Relaxed crystal structures

MnCrTe2 (P-3m1), relaxed in PBE:
{"group": "P-3m1", "cell": {"a": 4.093, "c": 6.249}, "sites": [["Cr", "1a", 0, 0, 0], ["Mn", "1b", 0, 0, 0.5], ["Te", "2d", "1/3", "2/3", 0.2425]]}
